Relaxed structures from a DFT study of Te on Si's site at the 30° Shockley partial in Si (Fd-3m)

They can include metastable forms and reference structures, such as a clean host or a free molecule. Learned potentials proposed many of the starting structures, and made any amorphous part.

The defect in the dipole's cell (Si575Te, charge +1, net moment 1 μB), relaxed in r2SCAN:
576
Lattice="20.5541 -18.8822 0.9265 19.5229 18.8822 -0.7957 0 0 15.3992" pbc="T T T"
Si 11.992 9.029 -0.32
Si 27.566 9.826 -0.259
Si 16.5 5.887 -0.151
Si 25.381 6.67 -0.165
Si 25.362 9.019 -0.18
Si 14.233 9.806 -0.207
Si 14.263 12.175 -0.19
Si 16.55 3.531 -0.082
Si 23.225 3.53 -0.059
Si 23.171 5.882 -0.118
Si 18.725 6.666 -0.121
Si 18.708 9.022 -0.14
Si 20.931 9.805 -0.133
Si 20.942 12.161 -0.11
Si 16.506 12.945 -0.123
Si 23.161 12.949 -0.133
Si 16.573 15.302 -0.057
Si 23.198 15.305 -0.072
Si 21.017 2.739 -0.039
Si 18.812 16.106 -0.028
Si 12.38 -0.412 0.14
Si 18.911 -0.399 0.086
Si 14.551 0.388 0.069
Si 21.115 0.386 0.07
Si 12.422 -2.779 0.265
Si 25.755 -2.748 0.259
Si 28.075 -6.67 0.404
Si 10.288 -6.036 0.436
Si 10.285 -3.727 0.434
Si 30.282 -3.47 0.437
Si 30.315 -5.862 0.504
Si 8.048 -6.725 0.557
Si 5.88 -2.772 0.668
Si 32.592 -2.92 0.779
Si 5.957 -0.391 0.843
Si 3.794 0.411 0.932
Si 39.57 -0.409 1.058
Te 32.688 -0.29 1.11
Si 37.385 0.41 1.098
Si 4.069 2.764 1.156
Si 6.336 3.53 1.239
Si 6.378 5.894 1.316
Si 33.109 3.574 1.417
Si 33.133 5.927 1.472
Si 8.627 6.645 1.517
Si 28.697 6.718 1.622
Si 28.687 9.056 1.637
Si 10.874 9.834 1.579
Si 9.189 -0.625 1.714
Si 10.951 2.693 1.679
Si 30.884 2.899 1.709
Si 13.136 5.879 1.679
Si 15.358 9.028 1.733
Si 13.174 3.516 1.762
Si 26.545 3.542 1.811
Si 19.842 5.879 1.813
Si 26.503 5.896 1.75
Si 15.367 6.666 1.758
Si 22.059 6.663 1.807
Si 22.038 9.015 1.788
Si 17.591 9.806 1.781
Si 24.254 9.799 1.753
Si 24.256 12.147 1.773
Si 17.611 12.164 1.806
Si 19.84 12.951 1.823
Si 17.679 2.742 1.865
Si 24.347 2.743 1.867
Si 19.895 3.525 1.874
Si 19.893 15.308 1.891
Si 22.118 16.106 1.877
Si 15.596 -0.401 2.043
Si 22.268 -0.402 1.986
Si 28.758 -0.397 1.992
Si 11.248 0.367 2.036
Si 17.8 0.39 2.007
Si 24.473 0.389 1.956
Si 17.974 -16.105 2.083
Si 20.201 -15.316 2.069
Si 20.244 -12.959 2.145
Si 20.175 -3.538 2.115
Si 15.725 -2.755 2.128
Si 22.392 -2.755 2.123
Si 15.821 -12.164 2.197
Si 22.474 -12.178 2.163
Si 15.819 -9.812 2.226
Si 22.486 -9.819 2.195
Si 18.036 -9.029 2.189
Si 24.718 -9.042 2.243
Si 18.013 -6.676 2.178
Si 24.703 -6.681 2.224
Si 13.57 -5.907 2.241
Si 20.23 -5.892 2.17
Si 13.527 -3.553 2.191
Si 26.89 -3.533 2.227
Si 11.386 -9.065 2.349
Si 26.934 -5.895 2.305
Si 9.171 -2.885 2.326
Si 29.117 -2.714 2.316
Si 29.198 -9.855 2.403
Si 11.376 -6.727 2.371
Si 31.443 -6.665 2.467
Si 6.943 -5.956 2.5
Si 6.963 -3.618 2.543
Si 30.652 0.743 2.568
Si 33.696 -5.921 2.654
Si 33.752 -3.553 2.746
Si 7.26 0.366 2.692
Si 36.015 -2.78 2.794
Si 2.727 -0.408 2.851
Si 0.54 0.401 2.899
Si 36.265 -0.421 2.991
Si 7.481 2.706 3.147
Si 34.137 0.464 3.226
Si 34.197 2.827 3.327
Si 32.027 6.71 3.421
Si 9.75 3.432 3.535
Si 9.753 5.823 3.476
Si 11.992 9.027 3.532
Si 29.772 3.739 3.602
Si 29.779 6.045 3.567
Si 11.988 6.646 3.577
Si 14.231 9.809 3.645
Si 27.58 9.812 3.589
Si 14.318 2.735 3.728
Si 27.641 2.768 3.746
Si 16.495 5.882 3.699
Si 23.18 5.881 3.73
Si 18.721 6.663 3.729
Si 25.39 6.674 3.681
Si 18.708 9.02 3.708
Si 25.368 9.024 3.668
Si 20.931 9.805 3.715
Si 14.254 12.178 3.67
Si 20.948 12.163 3.737
Si 23.17 12.95 3.713
Si 16.496 12.953 3.729
Si 21.023 2.74 3.808
Si 16.543 3.525 3.769
Si 23.23 3.527 3.788
Si 16.549 15.313 3.804
Si 23.22 15.307 3.773
Si 18.789 16.106 3.825
Si 18.953 -0.397 3.923
Si 25.49 -0.403 3.945
Si 14.44 0.385 3.949
Si 21.156 0.388 3.907
Si 27.656 0.398 3.898
Si 21.282 -16.114 3.987
Si 16.898 -15.3 4.037
Si 23.524 -15.32 4.015
Si 19.054 -2.751 4.03
Si 12.228 -0.43 4.045
Si 23.577 -12.962 4.091
Si 16.92 -12.946 4.107
Si 19.141 -12.168 4.079
Si 19.145 -9.813 4.111
Si 21.369 -9.033 4.116
Si 21.346 -6.678 4.104
Si 16.902 -5.893 4.105
Si 23.571 -5.901 4.134
Si 16.847 -3.541 4.053
Si 23.517 -3.545 4.072
Si 12.417 -2.776 4.122
Si 25.735 -2.749 4.117
Si 25.82 -12.188 4.158
Si 12.509 -9.838 4.241
Si 25.841 -9.822 4.182
Si 14.713 -9.03 4.162
Si 14.692 -6.681 4.154
Si 28.082 -9.043 4.3
Si 28.085 -6.664 4.255
Si 10.245 -5.916 4.291
Si 10.227 -3.555 4.297
Si 30.327 -3.456 4.299
Si 8.046 -6.725 4.407
Si 30.323 -5.846 4.354
Si 5.922 -2.792 4.509
Si 32.607 -2.732 4.647
Si 6.139 -0.431 4.63
Si 3.933 0.392 4.735
Si 39.482 -0.407 4.928
Si 30.858 0.659 4.925
Si 32.918 -0.396 5.035
Si 37.281 0.402 4.991
Si 4.088 2.756 4.995
Si 6.35 3.52 5.072
Si 6.387 5.887 5.157
Si 33.123 3.642 5.283
Si 33.137 5.974 5.333
Si 8.632 6.644 5.362
Si 10.874 9.839 5.428
Si 10.925 2.679 5.543
Si 30.916 2.928 5.454
Si 13.128 5.867 5.533
Si 28.686 6.736 5.527
Si 28.683 9.069 5.514
Si 13.16 3.5 5.616
Si 26.493 5.903 5.608
Si 15.362 6.658 5.607
Si 15.357 9.021 5.58
Si 22.038 9.014 5.636
Si 17.59 9.803 5.628
Si 24.253 9.796 5.602
Si 24.252 12.144 5.626
Si 17.614 12.163 5.649
Si 17.683 2.744 5.712
Si 24.333 2.745 5.728
Si 19.898 3.526 5.721
Si 26.527 3.551 5.664
Si 19.845 5.879 5.66
Si 22.061 6.662 5.652
Si 19.843 12.95 5.667
Si 19.898 15.308 5.73
Si 22.126 16.107 5.713
Si 15.631 -0.401 5.848
Si 28.914 -0.367 5.777
Si 17.826 0.392 5.828
Si 17.956 -16.113 5.948
Si 20.187 -15.318 5.926
Si 22.229 -0.404 5.871
Si 24.418 0.392 5.862
Si 20.236 -12.96 5.998
Si 22.466 -12.174 6.016
Si 15.828 -12.147 6.049
Si 22.484 -9.816 6.045
Si 18.039 -9.023 6.042
Si 18.012 -6.671 6.033
Si 20.228 -5.891 6.023
Si 13.534 -3.557 6.04
Si 20.171 -3.538 5.969
Si 15.73 -2.755 5.97
Si 22.385 -2.756 5.978
Si 11.095 0.347 5.985
Si 15.823 -9.8 6.079
Si 24.718 -9.037 6.095
Si 24.708 -6.675 6.074
Si 13.576 -5.909 6.084
Si 26.904 -3.519 6.074
Si 11.387 -9.069 6.173
Si 11.38 -6.732 6.17
Si 26.941 -5.885 6.151
Si 29.138 -2.699 6.154
Si 29.201 -9.855 6.251
Si 31.443 -6.66 6.318
Si 9.147 -2.875 6.302
Si 6.938 -5.96 6.354
Si 6.947 -3.623 6.42
Si 33.688 -5.898 6.509
Si 33.729 -3.528 6.586
Si 2.777 -0.405 6.638
Si 7.104 0.394 6.64
Si 35.994 -2.766 6.661
Si 0.582 0.4 6.696
Si 36.156 -0.403 6.91
Si 9.15 -0.623 6.956
Si 33.952 0.428 7.021
Si 7.454 2.724 7.015
Si 34.165 2.789 7.17
Si 9.747 5.829 7.329
Si 32.023 6.73 7.282
Si 9.736 3.441 7.39
Si 29.829 3.586 7.44
Si 29.818 5.937 7.415
Si 11.985 6.648 7.427
Si 11.993 9.027 7.378
Si 27.564 9.831 7.444
Si 16.501 5.886 7.547
Si 25.378 6.673 7.536
Si 25.361 9.022 7.521
Si 14.233 9.807 7.49
Si 14.262 12.174 7.505
Si 14.332 2.735 7.575
Si 27.647 2.773 7.584
Si 16.55 3.53 7.617
Si 23.219 3.532 7.644
Si 23.169 5.884 7.583
Si 18.726 6.665 7.577
Si 18.709 9.021 7.557
Si 20.932 9.804 7.564
Si 20.944 12.16 7.586
Si 16.504 12.949 7.572
Si 23.162 12.948 7.563
Si 16.567 15.308 7.639
Si 23.2 15.303 7.623
Si 27.801 0.425 7.695
Si 21.013 2.74 7.663
Si 18.809 16.105 7.668
Si 21.293 -16.116 7.828
Si 12.382 -0.412 7.84
Si 18.907 -0.399 7.789
Si 25.602 -0.397 7.764
Si 14.553 0.388 7.769
Si 21.108 0.386 7.775
Si 16.867 -15.313 7.894
Si 23.534 -15.324 7.853
Si 23.582 -12.964 7.934
Si 19.134 -12.172 7.932
Si 16.838 -3.537 7.906
Si 23.524 -3.538 7.92
Si 19.046 -2.751 7.882
Si 16.911 -12.955 7.96
Si 25.825 -12.195 8.002
Si 19.145 -9.815 7.962
Si 25.844 -9.826 8.029
Si 14.707 -9.029 8.015
Si 21.369 -9.033 7.968
Si 14.682 -6.68 8.008
Si 21.351 -6.676 7.954
Si 16.892 -5.89 7.957
Si 23.577 -5.895 7.983
Si 12.423 -2.779 7.964
Si 25.748 -2.747 7.963
Si 12.492 -9.809 8.099
Si 28.082 -9.044 8.148
Si 28.084 -6.664 8.104
Si 10.289 -6.036 8.134
Si 10.286 -3.728 8.133
Si 30.324 -3.45 8.15
Si 30.319 -5.841 8.204
Si 8.048 -6.722 8.257
Si 5.883 -2.773 8.363
Si 32.596 -2.716 8.51
Si 5.964 -0.393 8.532
Si 3.804 0.411 8.615
Si 39.564 -0.41 8.744
Si 37.374 0.398 8.79
Si 32.809 -0.371 8.945
Si 4.072 2.764 8.852
Si 6.338 3.53 8.936
Si 6.379 5.894 9.014
Si 33.115 3.617 9.135
Si 33.134 5.955 9.18
Si 8.628 6.646 9.215
Si 28.69 6.734 9.334
Si 28.684 9.069 9.344
Si 10.876 9.836 9.276
Si 9.189 -0.625 9.411
Si 10.951 2.693 9.378
Si 30.908 2.884 9.384
Si 13.137 5.878 9.378
Si 15.36 9.027 9.428
Si 13.175 3.515 9.461
Si 26.54 3.55 9.512
Si 19.841 5.881 9.514
Si 26.499 5.902 9.452
Si 15.368 6.665 9.456
Si 22.057 6.665 9.507
Si 22.038 9.017 9.488
Si 17.593 9.804 9.477
Si 24.253 9.801 9.454
Si 24.255 12.149 9.473
Si 17.615 12.162 9.497
Si 19.843 12.949 9.519
Si 17.677 2.743 9.567
Si 24.343 2.746 9.569
Si 19.893 3.526 9.576
Si 19.899 15.305 9.582
Si 22.124 16.105 9.571
Si 15.594 -0.4 9.745
Si 22.259 -0.401 9.693
Si 28.824 -0.376 9.676
Si 11.248 0.367 9.735
Si 17.798 0.391 9.71
Si 24.46 0.393 9.668
Si 17.973 -16.116 9.785
Si 20.198 -15.318 9.768
Si 20.243 -12.961 9.844
Si 20.174 -3.536 9.816
Si 15.725 -2.753 9.829
Si 22.39 -2.754 9.824
Si 15.823 -12.154 9.901
Si 22.473 -12.178 9.862
Si 15.822 -9.805 9.928
Si 22.486 -9.819 9.894
Si 18.038 -9.025 9.89
Si 24.719 -9.041 9.942
Si 18.014 -6.672 9.879
Si 24.705 -6.679 9.923
Si 13.57 -5.904 9.942
Si 20.231 -5.89 9.87
Si 13.527 -3.552 9.892
Si 26.896 -3.529 9.925
Si 26.937 -5.892 10.002
Si 9.172 -2.885 10.024
Si 29.12 -2.705 10.003
Si 30.89 0.617 9.967
Si 29.201 -9.854 10.1
Si 11.385 -9.059 10.053
Si 11.375 -6.722 10.072
Si 31.451 -6.664 10.159
Si 6.943 -5.954 10.201
Si 6.963 -3.616 10.242
Si 33.701 -5.913 10.345
Si 33.756 -3.55 10.405
Si 7.258 0.365 10.389
Si 36.022 -2.777 10.495
Si 2.752 -0.409 10.533
Si 0.573 0.402 10.569
Si 36.306 -0.423 10.704
Si 34.143 0.394 10.762
Si 7.481 2.705 10.845
Si 34.208 2.77 10.999
Si 32.026 6.721 11.125
Si 9.75 3.432 11.234
Si 9.754 5.823 11.175
Si 11.994 9.027 11.228
Si 29.793 3.72 11.276
Si 29.787 6.029 11.26
Si 11.989 6.646 11.276
Si 14.234 9.805 11.342
Si 27.578 9.817 11.296
Si 14.317 2.736 11.429
Si 27.653 2.772 11.435
Si 16.494 5.883 11.399
Si 23.179 5.884 11.431
Si 18.72 6.664 11.429
Si 25.388 6.677 11.384
Si 18.708 9.021 11.408
Si 25.366 9.027 11.37
Si 20.931 9.807 11.415
Si 14.262 12.173 11.353
Si 20.948 12.163 11.437
Si 16.505 12.944 11.424
Si 23.17 12.951 11.414
Si 21.023 2.742 11.51
Si 16.542 3.526 11.47
Si 23.23 3.53 11.49
Si 16.57 15.301 11.485
Si 23.22 15.308 11.472
Si 18.808 16.103 11.519
Si 18.95 -0.396 11.627
Si 25.523 -0.398 11.633
Si 21.152 0.389 11.613
Si 27.696 0.405 11.571
Si 21.292 -16.114 11.68
Si 16.893 -15.312 11.734
Si 23.53 -15.319 11.711
Si 19.054 -2.75 11.731
Si 12.225 -0.429 11.746
Si 14.437 0.386 11.651
Si 16.922 -12.955 11.805
Si 23.581 -12.96 11.789
Si 19.141 -12.17 11.778
Si 19.146 -9.814 11.811
Si 21.37 -9.033 11.816
Si 21.348 -6.677 11.803
Si 16.902 -5.891 11.805
Si 23.574 -5.899 11.833
Si 16.847 -3.539 11.754
Si 23.52 -3.543 11.77
Si 12.416 -2.775 11.822
Si 25.739 -2.747 11.811
Si 25.822 -12.187 11.857
Si 12.508 -9.83 11.946
Si 25.844 -9.82 11.881
Si 14.713 -9.027 11.863
Si 14.692 -6.678 11.855
Si 28.084 -9.042 11.997
Si 28.09 -6.663 11.951
Si 10.244 -5.913 11.994
Si 30.329 -5.845 12.044
Si 10.225 -3.553 11.998
Si 30.342 -3.457 11.981
Si 8.044 -6.721 12.111
Si 5.922 -2.791 12.209
Si 32.634 -2.747 12.318
Si 6.139 -0.429 12.33
Si 3.933 0.392 12.434
Si 30.948 0.613 12.434
Si 33.01 -0.416 12.634
Si 39.565 -0.413 12.605
Si 37.395 0.399 12.642
Si 4.089 2.756 12.694
Si 6.351 3.519 12.771
Si 33.136 3.62 12.944
Si 6.387 5.888 12.856
Si 33.142 5.956 13.023
Si 30.941 2.862 13.103
Si 8.633 6.644 13.061
Si 10.876 9.838 13.126
Si 10.923 2.68 13.243
Si 13.127 5.868 13.233
Si 28.695 6.721 13.222
Si 28.687 9.059 13.213
Si 13.158 3.501 13.316
Si 26.498 5.901 13.306
Si 15.361 6.659 13.308
Si 15.357 9.022 13.28
Si 22.037 9.016 13.337
Si 17.591 9.802 13.329
Si 24.252 9.798 13.304
Si 24.25 12.146 13.328
Si 17.616 12.161 13.349
Si 28.997 -0.356 13.418
Si 17.683 2.744 13.412
Si 24.342 2.745 13.424
Si 19.898 3.527 13.422
Si 26.538 3.548 13.356
Si 19.843 5.881 13.361
Si 22.059 6.664 13.353
Si 19.845 12.95 13.369
Si 19.903 15.307 13.431
Si 22.13 16.108 13.416
Si 15.629 -0.401 13.548
Si 17.824 0.392 13.53
Si 17.979 -16.115 13.635
Si 20.201 -15.314 13.62
Si 22.244 -0.403 13.567
Si 24.441 0.391 13.551
Si 20.244 -12.957 13.695
Si 15.83 -12.152 13.744
Si 22.472 -12.171 13.714
Si 22.488 -9.813 13.744
Si 18.04 -9.024 13.741
Si 18.013 -6.672 13.732
Si 20.23 -5.891 13.722
Si 13.533 -3.557 13.74
Si 20.172 -3.537 13.668
Si 15.729 -2.755 13.67
Si 22.388 -2.755 13.676
Si 11.091 0.348 13.686
Si 15.824 -9.804 13.777
Si 24.721 -9.035 13.793
Si 24.712 -6.672 13.772
Si 13.575 -5.909 13.784
Si 26.946 -5.883 13.846
Si 26.909 -3.516 13.767
Si 29.145 -2.693 13.824
Si 29.201 -9.855 13.949
Si 11.387 -9.069 13.877
Si 11.379 -6.732 13.873
Si 31.445 -6.66 14.01
Si 9.145 -2.874 14.004
Si 6.936 -5.957 14.056
Si 6.944 -3.62 14.122
Si 33.699 -5.919 14.2
Si 33.766 -3.549 14.237
Si 36.032 -2.784 14.346
Si 2.788 -0.405 14.348
Si 7.096 0.395 14.345
Si 0.597 0.4 14.404
Si 34.221 0.459 14.442
Si 36.329 -0.436 14.55
Si 9.145 -0.622 14.659
Si 7.451 2.724 14.717
Si 34.199 2.789 14.831
Si 9.746 5.83 15.029
Si 32.029 6.713 14.972
Si 9.734 3.441 15.091
Si 29.846 3.538 15.11
Si 29.831 5.902 15.102
Si 11.984 6.648 15.128
Si 14.331 2.736 15.275
Si 27.653 2.767 15.278
Si 25.635 -0.397 15.448
Si 27.848 0.424 15.356
Si 21.298 -16.114 15.527
Si 16.89 -15.306 15.578
Si 23.537 -15.323 15.554
Si 23.584 -12.964 15.634
Si 19.141 -12.169 15.629
Si 16.839 -3.538 15.605
Si 23.528 -3.537 15.618
Si 19.046 -2.752 15.581
Si 16.92 -12.951 15.654
Si 25.826 -12.196 15.702
Si 19.148 -9.813 15.66
Si 25.842 -9.827 15.728
Si 14.707 -9.034 15.713
Si 21.372 -9.031 15.666
Si 14.681 -6.684 15.707
Si 21.354 -6.674 15.652
Si 16.892 -5.892 15.656
Si 23.58 -5.894 15.681
Si 12.494 -9.821 15.797
Si 28.081 -9.049 15.847
